Relaxed structures: Fm-3m NbN(100) on P41212 Ti5Si4(001)

9 cells of NbN(100) on 2 of Ti5Si4(001), with [01-1] along [110]; the film is strained by +1.1% and +1.1% in the plane and −0.1% along its normal. The learned potential PET-MAD placed the film on the substrate, for up to three pairs of terminations. DFT then relaxed up to 6 Å on each side of the interface, with the rest of the substrate held and the rest of the film rigid, and the same atoms of each slab alone.

The interface (54 N, 54 Nb, 32 Si and 40 Ti atoms), relaxed in r2SCAN+rVV10:
180
Lattice="6.6787 6.6787 0 -6.6787 6.6787 0 0 0 38.4" pbc="T T F"
Si -5.188 5.889 7.126
Si 1.491 5.889 7.126
Ti -0.103 0.994 7.435
Ti -0.103 7.673 7.435
Ti -3.391 4.314 7.51
Ti 3.288 4.314 7.51
Si 1.992 2.284 8.019
Si 1.992 8.963 8.019
Si -2.076 6.37 8.107
Si 4.603 6.37 8.107
Ti -0.01 4.422 8.643
Ti -0.01 11.101 8.643
Ti -2.178 2.222 8.914
Ti -2.178 8.901 8.914
Ti -4.351 6.715 9.471
Ti 2.328 6.715 9.471
Si 0.287 2.022 9.706
Si 0.287 8.701 9.706
Si -2.38 4.702 9.85
Si 4.299 4.702 9.85
Ti 2.348 3.311 10.43
Ti 2.348 9.99 10.43
Ti -1.004 6.71 10.49
Ti 5.675 6.71 10.49
Si 0.927 5.298 11.065
Si 0.927 11.976 11.065
Si -3.023 8.033 11.224
Si 3.656 8.033 11.224
Ti -1.04 3.318 11.59
Ti -1.04 9.996 11.59
Ti 1.143 1.149 11.991
Ti 1.143 7.827 11.991
Ti -3.357 5.646 12.374
Ti 3.322 5.646 12.374
Si 1.33 3.642 12.752
Si 1.33 10.321 12.752
Si -1.374 7.63 12.923
Si 5.304 7.63 12.923
Ti -0.003 5.658 13.508
Ti -3.359 9.034 13.549
Ti 3.308 9.021 13.516
Ti 0.012 12.362 13.493
Si -1.991 4.28 14.102
Si 2.012 6.944 14.174
Si -2.01 11.009 14.151
Si -4.651 6.968 14.273
Ti 0.072 2.28 14.597
Ti -0.032 9.089 14.607
Ti 2.154 4.465 15.044
Ti 2.182 11.167 15.044
Ti -2.251 6.677 15.456
Ti 4.281 6.695 15.525
Si -0.339 4.546 15.847
Si 2.334 8.594 15.825
Si -4.256 8.637 15.927
Si -0.45 11.525 15.867
Ti 0.83 6.589 16.333
Ti -2.328 3.214 16.485
Ti -5.589 6.629 16.665
Ti -2.404 10.108 16.67
Si -0.732 1.478 17.013
Si -0.866 8.081 17.304
Ti 1.101 10.194 17.341
Si -3.576 5.337 17.432
Si 2.689 5.327 17.45
Ti 1.139 3.24 17.798
Ti -1.119 5.542 18.164
Ti 5.036 5.953 18.157
Ti -3.215 7.735 18.226
Ti 1.978 7.746 18.321
Si 3.328 9.858 18.693
Si -0.962 10.144 18.675
N 1.174 3.222 19.872
N 5.78 7.455 19.995
N -0.858 5.322 20.079
Nb 1.511 5.407 20.105
Nb -0.943 3.01 20.22
Nb 3.382 3.456 20.151
Nb -0.827 7.561 20.232
Nb -5.51 7.719 20.224
N -3.17 7.861 20.171
Nb -3.161 5.617 20.25
N 3.763 5.55 20.309
N 1.399 7.693 20.285
Nb 1.244 10.044 20.307
N -5.228 5.551 20.429
Nb 3.756 7.721 20.377
N -1 9.801 20.424
N -3.146 3.386 20.456
Nb -0.604 12.006 20.475
Nb 1.381 3.296 22.198
Nb -0.923 5.606 22.17
Nb -0.848 1.099 22.314
N -0.817 3.363 22.34
N 1.257 5.452 22.305
Nb -3.04 7.686 22.265
N -3.105 5.492 22.442
N -5.288 7.709 22.397
N -0.848 7.817 22.429
N -3.069 9.938 22.376
Nb 3.486 5.517 22.489
Nb 1.353 7.617 22.452
N 3.571 7.747 22.494
N 1.427 9.852 22.45
Nb -0.808 10.043 22.534
Nb -3.023 3.306 22.616
Nb -5.316 5.414 22.572
N -0.948 12.283 22.555
N 1.231 3.393 24.463
N -0.75 5.484 24.466
N -3.067 7.548 24.533
N -0.884 1.054 24.617
Nb -1.02 3.366 24.594
Nb -2.96 5.326 24.643
N 3.697 5.31 24.635
Nb 1.474 5.593 24.589
Nb -5.19 7.902 24.64
N 1.241 7.851 24.616
N -1.04 9.828 24.646
Nb 1.165 10.086 24.599
Nb -0.74 12.031 24.649
N -5.196 5.638 24.695
Nb 3.41 7.52 24.652
Nb -0.933 7.568 24.663
Nb -3.281 9.756 24.659
N 3.414 9.785 24.704
Nb -0.884 1.054 26.776
Nb -3.111 3.281 26.776
N -0.884 3.281 26.776
Nb 1.342 3.281 26.776
Nb -5.337 5.507 26.776
N -3.111 5.507 26.776
Nb -0.884 5.507 26.776
N 1.342 5.507 26.776
Nb 3.568 5.507 26.776
N -5.337 7.733 26.776
Nb -3.111 7.733 26.776
N -0.884 7.733 26.776
Nb 1.342 7.733 26.776
N 3.568 7.733 26.776
N -3.111 9.959 26.776
Nb -0.885 9.959 26.776
N 1.342 9.959 26.776
N -0.884 12.186 26.776
N -0.877 1.062 28.933
N -3.103 3.288 28.933
N 1.349 3.288 28.933
N -5.33 5.514 28.933
N -0.877 5.514 28.933
N 3.575 5.514 28.933
N -3.103 7.741 28.933
N 1.349 7.741 28.933
N -0.877 9.967 28.933
Nb -0.877 3.288 29.105
Nb -3.103 5.514 29.105
Nb 1.35 5.514 29.105
Nb -5.329 7.741 29.105
Nb -0.877 7.741 29.105
Nb 3.576 7.741 29.105
Nb -3.103 9.967 29.105
Nb 1.35 9.967 29.105
Nb -0.877 12.193 29.105
Nb -0.877 1.059 31.027
Nb -3.104 3.285 31.027
Nb 1.349 3.285 31.027
Nb -5.33 5.512 31.027
Nb -0.877 5.512 31.027
Nb 3.575 5.512 31.027
Nb -3.104 7.738 31.027
Nb 1.349 7.738 31.027
Nb -0.877 9.964 31.027
N -0.876 3.286 31.297
N -3.102 5.512 31.297
N 1.351 5.512 31.297
N -5.328 7.739 31.297
N -0.876 7.739 31.297
N 3.577 7.739 31.297
N -3.102 9.965 31.297
N 1.35 9.965 31.297
N -0.876 12.191 31.297

The strained slab of Fm-3m NbN(100) alone (54 N and 54 Nb atoms), relaxed in r2SCAN+rVV10:
108
Lattice="6.6787 6.6787 0 -6.6787 6.6787 0 0 0 25.6" pbc="T T F"
N -5.298 5.453 7.141
N 3.635 5.593 7.115
N -0.904 9.872 7.069
N -3.128 3.264 7.171
N -0.792 5.506 7.154
N -0.798 1.079 7.282
N -3.097 7.726 7.316
N 1.385 7.75 7.285
N 1.422 3.292 7.378
Nb -0.908 3.387 7.522
Nb -3.02 5.423 7.49
Nb 1.482 5.501 7.518
Nb -5.264 7.596 7.526
Nb -0.872 7.647 7.498
Nb 3.706 7.821 7.493
Nb 1.233 9.957 7.462
Nb -3.027 10.089 7.482
Nb -0.866 12.07 7.467
Nb -2.953 3.195 9.449
Nb 3.51 5.432 9.411
Nb -5.268 5.611 9.428
Nb -0.756 9.967 9.39
Nb -0.945 1.158 9.534
Nb -0.881 5.558 9.476
N 3.501 7.638 9.54
N -2.964 9.855 9.522
N 1.503 10.061 9.506
N -0.885 12.229 9.524
N -0.706 3.365 9.588
Nb 1.51 3.427 9.626
N -3.068 5.402 9.558
N 1.29 5.621 9.585
Nb -3.174 7.639 9.571
N -0.961 7.759 9.553
Nb 1.276 7.829 9.566
N -5.391 7.869 9.568
N -5.351 5.375 11.634
N 3.69 5.623 11.627
N -0.947 10.008 11.609
N -0.682 0.962 11.697
N -3.188 3.394 11.662
N -0.852 5.533 11.742
Nb -3.211 5.663 11.749
Nb -5.139 7.589 11.738
N 1.548 7.599 11.731
N -2.917 7.875 11.731
Nb -0.663 7.885 11.749
Nb 3.78 7.862 11.736
Nb 1.283 9.817 11.73
Nb -3.203 10.095 11.72
Nb -1.004 3.13 11.753
N 1.25 3.141 11.761
Nb 1.537 5.354 11.767
Nb -0.821 12.127 11.75
Nb -0.853 1.076 13.879
Nb -3.079 3.302 13.879
N -0.853 3.302 13.879
Nb 1.373 3.302 13.879
Nb -5.306 5.528 13.879
N -3.079 5.528 13.879
Nb -0.853 5.528 13.879
N 1.373 5.528 13.879
Nb 3.599 5.528 13.879
N -5.306 7.754 13.879
Nb -3.08 7.754 13.879
N -0.853 7.754 13.879
Nb 1.373 7.754 13.879
N 3.599 7.754 13.879
N -3.079 9.981 13.879
Nb -0.853 9.981 13.879
N 1.373 9.981 13.879
N -0.853 12.207 13.879
N -0.846 1.083 16.036
N -3.072 3.309 16.036
N 1.38 3.309 16.036
N -5.298 5.536 16.036
N -0.846 5.536 16.036
N 3.606 5.536 16.036
N -3.072 7.762 16.036
N 1.38 7.762 16.036
N -0.846 9.988 16.036
Nb -0.846 3.309 16.208
Nb -3.072 5.536 16.208
Nb 1.381 5.536 16.208
Nb -5.298 7.762 16.208
Nb -0.846 7.762 16.208
Nb 3.607 7.762 16.208
Nb -3.072 9.988 16.208
Nb 1.381 9.988 16.208
Nb -0.846 12.214 16.208
Nb -0.846 1.08 18.13
Nb -3.072 3.306 18.13
Nb 1.38 3.306 18.13
Nb -5.299 5.533 18.13
Nb -0.846 5.533 18.13
Nb 3.606 5.533 18.13
Nb -3.073 7.759 18.13
Nb 1.38 7.759 18.13
Nb -0.846 9.985 18.13
N -0.845 3.307 18.4
N -3.071 5.534 18.4
N 1.382 5.534 18.4
N -5.297 7.76 18.4
N -0.845 7.76 18.4
N 3.608 7.76 18.4
N -3.071 9.986 18.4
N 1.382 9.986 18.4
N -0.844 12.212 18.4

The interface (54 N, 54 Nb, 32 Si and 40 Ti atoms), relaxed in r2SCAN+rVV10:
180
Lattice="6.6787 6.6787 0 -6.6787 6.6787 0 0 0 38.4" pbc="T T F"
Si -1.523 2.876 7.087
Si -1.523 9.555 7.087
Ti -3.345 7.693 7.175
Ti 3.333 7.693 7.175
Si -5.164 5.889 7.466
Si 1.514 5.889 7.466
Ti -0.052 1.047 7.929
Ti -0.052 7.725 7.929
Ti -3.32 4.354 7.993
Ti 3.359 4.354 7.993
Si 1.943 2.44 8.643
Si 1.943 9.119 8.643
Si -1.94 6.331 8.712
Si 4.739 6.331 8.712
Ti -0.025 4.37 8.985
Ti -0.026 11.049 8.985
Ti -2.202 8.864 9.502
Ti 4.477 8.864 9.502
Ti -4.337 6.73 9.942
Ti 2.342 6.73 9.942
Si 0.281 2.024 10.267
Si 0.281 8.703 10.267
Si -2.374 4.701 10.404
Si 4.305 4.701 10.404
Ti 2.358 3.323 11
Ti 2.358 10.002 11
Ti -0.988 6.707 11.051
Ti 5.69 6.707 11.051
Si 0.943 5.302 11.577
Si 0.943 11.981 11.577
Si -3.032 8.018 11.77
Si 3.647 8.018 11.77
Ti -1.033 3.322 12.135
Ti -1.033 10.001 12.135
Ti 1.143 1.143 12.524
Ti 1.143 7.822 12.524
Ti -3.357 5.646 12.914
Ti 3.322 5.646 12.914
Si 1.362 3.666 13.317
Si 1.343 10.335 13.282
Si 5.31 7.663 13.429
Si -1.385 7.594 13.479
Ti 0.002 5.636 14.018
Ti 0.014 12.372 13.968
Ti -3.364 9.012 14.074
Ti 3.253 8.98 14.144
Si -1.989 10.947 14.578
Si -2.007 4.274 14.673
Si -4.65 6.956 14.756
Si 1.945 6.932 14.901
Ti 0.062 2.3 15.111
Ti -0.022 9.092 15.058
Ti 2.122 11.166 15.578
Ti 2.251 4.448 15.682
Ti 4.421 6.717 15.695
Ti -2.265 6.659 16.055
Si -0.482 11.469 16.249
Si -0.283 4.594 16.352
Si -4.22 8.575 16.427
Si 2.097 8.671 16.571
Ti -5.747 6.638 17.027
Ti -2.501 3.294 17.091
Ti -2.246 9.896 17.108
Si -0.981 1.449 17.387
Si -0.518 8.147 17.537
Ti 1.229 6.346 17.559
Si -3.708 5.429 17.868
Ti 0.882 2.941 18.113
Ti 0.792 10.669 18.222
Ti 4.937 5.998 18.296
Si 2.833 4.557 18.534
Ti -1.247 5.147 18.578
Nb -1.58 2.218 19.949
Nb -5.895 6.762 19.908
N 0.503 6.503 19.959
N 0.674 2.221 20.188
Nb -3.64 4.215 20.211
Nb 0.731 8.594 20.221
N 2.891 8.78 20.19
Nb -3.756 8.888 20.24
N -1.535 8.909 20.168
N 0.731 10.965 20.202
N 5.18 6.578 20.258
Nb 2.782 6.674 20.311
Nb -1.555 10.923 20.299
N -1.474 4.45 20.421
Nb 0.797 4.5 20.366
N -3.834 6.726 20.396
Nb -1.758 6.911 20.406
N 2.975 4.431 20.542
N -1.539 2.093 22.294
N -5.918 6.582 22.253
Nb 0.71 6.619 22.29
Nb 0.656 11.127 22.313
N -3.804 4.482 22.398
Nb -1.624 8.836 22.398
N 0.687 8.871 22.404
N -3.847 8.966 22.401
Nb 0.617 2.046 22.506
N 0.626 4.31 22.52
N -1.501 6.531 22.481
Nb 5.254 6.605 22.472
N 2.979 6.703 22.455
Nb 2.96 8.915 22.453
N -1.584 11.065 22.473
Nb -1.572 4.281 22.55
Nb 2.803 4.516 22.641
Nb -3.73 6.727 22.57
N 0.561 6.725 24.519
N 0.858 11.069 24.531
Nb -1.624 2.296 24.591
Nb -3.636 4.223 24.614
Nb 2.758 6.444 24.624
Nb -6.143 6.542 24.566
N 4.983 6.729 24.643
Nb -3.662 8.671 24.601
N 2.879 8.67 24.618
N -1.482 8.987 24.577
N 0.684 2.179 24.659
N 3.054 4.228 24.715
N -1.413 4.531 24.671
Nb 0.832 4.541 24.671
N -3.902 6.442 24.701
Nb -1.684 6.776 24.652
Nb 0.704 8.905 24.653
Nb -1.341 11.194 24.66
N -1.561 2.143 26.787
Nb 0.665 2.143 26.787
N -3.788 4.369 26.787
Nb -1.561 4.369 26.787
N 0.665 4.369 26.787
Nb 2.891 4.369 26.787
N -6.014 6.596 26.787
Nb -3.788 6.596 26.787
N -1.561 6.596 26.787
Nb 0.665 6.596 26.787
N 2.891 6.596 26.787
Nb 5.117 6.596 26.787
N -3.788 8.822 26.787
Nb -1.561 8.822 26.787
N 0.665 8.822 26.787
Nb 2.891 8.822 26.787
N -1.561 11.048 26.787
Nb 0.665 11.048 26.787
N 0.672 2.151 28.944
N -1.554 4.377 28.944
N 2.898 4.377 28.944
N -3.78 6.603 28.944
N 0.672 6.603 28.944
N 5.125 6.603 28.944
N -1.554 8.829 28.944
N 2.898 8.829 28.944
N 0.672 11.056 28.944
Nb -1.554 2.151 29.116
Nb -3.78 4.377 29.116
Nb 0.673 4.377 29.116
Nb -6.006 6.603 29.116
Nb -1.554 6.603 29.116
Nb 2.899 6.603 29.116
Nb -3.78 8.829 29.116
Nb 0.673 8.829 29.116
Nb -1.554 11.056 29.116
Nb 0.672 2.148 31.038
Nb -1.554 4.374 31.038
Nb 2.898 4.374 31.038
Nb -3.781 6.6 31.038
Nb 0.672 6.6 31.038
Nb 5.124 6.6 31.038
Nb -1.554 8.826 31.038
Nb 2.898 8.826 31.038
Nb 0.672 11.053 31.038
N -1.553 2.148 31.308
N -3.779 4.375 31.308
N 0.673 4.375 31.308
N -6.005 6.601 31.308
N -1.553 6.601 31.308
N 2.9 6.601 31.308
N -3.779 8.827 31.308
N 0.673 8.827 31.308
N -1.553 11.053 31.308

The interface (54 N, 54 Nb, 32 Si and 40 Ti atoms), relaxed in r2SCAN+rVV10:
180
Lattice="6.6787 6.6787 0 -6.6787 6.6787 0 0 0 38.4" pbc="T T F"
Ti 2.132 4.404 7.07
Ti 2.132 11.082 7.07
Si -0.348 4.856 7.528
Si -0.348 11.535 7.528
Ti -2.399 6.627 7.645
Ti 4.28 6.627 7.645
Si -4.144 8.606 7.846
Si 2.535 8.606 7.846
Ti -2.258 3.427 8.399
Ti -2.258 10.106 8.399
Ti -5.616 6.709 8.501
Ti 1.062 6.709 8.501
Si -0.939 1.372 9.117
Si -0.939 8.051 9.117
Si -3.679 5.273 9.252
Si 3 5.273 9.252
Ti 1.043 3.377 9.511
Ti 1.043 10.056 9.511
Ti -1.138 5.537 9.972
Ti -1.138 12.216 9.972
Ti -3.3 7.701 10.399
Ti 3.379 7.701 10.399
Si -1.327 3.057 10.75
Si -1.327 9.735 10.75
Si -5.309 5.729 10.926
Si 1.37 5.729 10.926
Ti -0.024 0.992 11.477
Ti -0.024 7.671 11.477
Ti -3.312 4.324 11.569
Ti 3.367 4.324 11.569
Si 1.964 2.391 12.072
Si 1.964 9.07 12.072
Si -2 6.374 12.249
Si 4.679 6.374 12.249
Ti -0.017 4.372 12.627
Ti -0.017 11.051 12.627
Ti -2.196 2.196 13.017
Ti -2.196 8.875 13.017
Ti -4.346 6.695 13.444
Ti 2.324 6.713 13.467
Si 0.346 1.964 13.783
Si 0.323 8.669 13.764
Si 4.279 4.724 13.929
Si -2.363 4.716 13.958
Ti 2.346 10.017 14.45
Ti 2.299 3.4 14.55
Ti 5.679 6.7 14.574
Ti -1.058 6.76 14.587
Si 0.878 5.376 15.18
Si 0.989 12.031 15.179
Si -3.086 8.088 15.264
Si 3.65 8.037 15.398
Ti -0.987 10.002 15.525
Ti -0.976 3.213 15.551
Ti -5.499 7.809 16.123
Ti 1.106 7.865 16.071
Ti -3.224 5.511 16.433
Ti 3.04 5.855 16.746
Si 1.387 10.291 16.714
Si -1.482 7.756 16.929
Si 1.236 3.811 16.957
Si 5.356 7.34 17.087
Ti -3.187 9.642 17.416
Ti -0.12 5.887 17.604
Ti 3.308 9.075 17.846
Si -1.463 3.899 17.872
Si -1.593 11.578 17.941
Si -3.877 7.347 18.131
Ti -0.273 9.363 18.416
Ti 1.18 12.09 18.359
Ti 0.495 1.926 18.589
Si 1.631 7.316 18.646
Nb 1.94 4.623 19.44
Nb 4.124 6.967 19.69
Nb -2.782 5.036 19.802
Nb -2.785 9.35 20.137
N 3.804 9.432 20.228
N -0.492 0.662 20.271
N -4.993 5.034 20.314
N -0.504 5.064 20.326
N 1.557 2.717 20.392
Nb -0.618 7.112 20.419
N -0.545 9.394 20.422
Nb 1.767 9.531 20.412
Nb -0.649 11.662 20.438
Nb -0.833 3.038 20.457
N 3.789 4.91 20.459
N -2.696 7.158 20.486
N 1.866 7.184 20.458
Nb -4.925 7.179 20.573
N -2.797 4.98 22.358
Nb 6.188 7.12 22.448
N 3.993 7.242 22.423
Nb -4.963 4.993 22.512
N 1.652 5.005 22.527
N -2.819 9.445 22.469
N -0.542 2.713 22.593
Nb 1.646 2.869 22.59
Nb -0.597 4.995 22.571
Nb 3.887 5.05 22.561
Nb 1.812 7.126 22.56
Nb -2.725 7.185 22.649
N -0.465 7.192 22.551
Nb -0.635 9.389 22.564
N 1.625 9.404 22.55
Nb 3.858 9.411 22.558
N -0.546 11.585 22.62
N -4.943 7.26 22.698
Nb -2.705 4.932 24.612
N -0.687 0.687 24.681
N -2.598 2.769 24.728
Nb 1.582 4.839 24.718
N 1.521 7.081 24.75
Nb 3.759 7.292 24.682
Nb -2.627 9.307 24.715
N -0.4 9.599 24.724
N 1.774 11.518 24.703
N 1.822 2.605 24.751
Nb -0.389 2.914 24.776
N 3.912 4.966 24.777
N -0.557 5.166 24.752
Nb -5.204 7.034 24.791
N -2.918 7.106 24.809
Nb -0.68 7.404 24.761
Nb 1.831 9.294 24.758
Nb -0.412 11.845 24.774
N -0.548 2.721 26.899
Nb 1.678 2.721 26.899
N -2.775 4.947 26.899
Nb -0.549 4.947 26.899
N 1.678 4.947 26.899
Nb 3.904 4.947 26.899
N -5.001 7.173 26.899
Nb -2.775 7.173 26.899
N -0.548 7.173 26.899
Nb 1.678 7.173 26.899
N 3.904 7.173 26.899
Nb 6.13 7.173 26.899
N -2.775 9.399 26.899
Nb -0.549 9.399 26.899
N 1.678 9.399 26.899
Nb 3.904 9.399 26.899
N -0.549 11.626 26.899
Nb 1.678 11.626 26.899
N 1.685 2.728 29.056
N -0.541 4.955 29.056
N 3.911 4.955 29.056
N -2.767 7.181 29.056
N 1.685 7.181 29.056
N 6.137 7.181 29.056
N -0.541 9.407 29.056
N 3.911 9.407 29.056
N 1.685 11.633 29.056
Nb -0.541 2.728 29.228
Nb -2.767 4.955 29.228
Nb 1.685 4.955 29.228
Nb -4.993 7.181 29.228
Nb -0.541 7.181 29.228
Nb 3.912 7.181 29.228
Nb -2.767 9.407 29.228
Nb 1.686 9.407 29.228
Nb -0.541 11.633 29.228
Nb 1.685 2.725 31.149
Nb -0.541 4.952 31.149
Nb 3.911 4.952 31.149
Nb -2.768 7.178 31.149
Nb 1.685 7.178 31.149
Nb 6.137 7.178 31.149
Nb -0.541 9.404 31.149
Nb 3.911 9.404 31.149
Nb 1.685 11.63 31.149
N -0.54 2.726 31.42
N -2.766 4.952 31.42
N 1.687 4.952 31.42
N -4.992 7.179 31.42
N -0.54 7.179 31.42
N 3.913 7.179 31.42
N -2.766 9.405 31.42
N 1.687 9.405 31.42
N -0.54 11.631 31.42
